Relaxed crystal structures

KAuI3 (P21/c), relaxed in PBE:
{"group": "P2_1/c", "cell": {"a": 7.457, "b": 9.738, "c": 13.52, "beta": 120.52}, "sites": [["K", "4e", 0.1929, 0.1218, 0.7508], ["Au", "2a", 0, 0, 0], ["Au", "2d", 0.5, 0, 0.5], ["I", "4e", 0.1787, 0.1559, 0.4688], ["I", "4e", 0.2527, 0.6496, 0.4642], ["I", "4e", 0.3396, 0.5098, 0.769]]}

K2PtI6 (P4/mnc), relaxed in PBE:
{"group": "P4/mnc", "cell": {"a": 7.734, "c": 12.114}, "sites": [["K", "4d", 0, 0.5, 0.25], ["Pt", "2a", 0, 0, 0], ["I", "4e", 0, 0, 0.2237], ["I", "8h", 0.2948, 0.1915, 0]]}

K2PtBr6 (P21/c), relaxed in PBE:
{"group": "P2_1/n", "cell": {"a": 7.479, "b": 7.516, "c": 10.632, "beta": 90.22}, "sites": [["K", "4e", 0.9882, 0.5481, 0.2513], ["Pt", "2a", 0, 0, 0], ["Br", "4e", 0.0529, 1.0042, 0.2329], ["Br", "4e", 0.2658, 0.1986, 0.9696], ["Br", "4e", 0.8026, 0.2679, 0.0214]]}

K2PdCl6 (P21/c), relaxed in PBE:
{"group": "P2_1/n", "cell": {"a": 7.085, "b": 7.054, "c": 10.044, "beta": 90.16}, "sites": [["K", "4e", 0.9947, 0.5267, 0.2509], ["Pd", "2a", 0, 0, 0], ["Cl", "4e", 0.038, 0.0032, 0.2321], ["Cl", "4e", 0.2565, 0.2081, 0.9783], ["Cl", "4e", 0.7937, 0.2592, 0.0159]]}
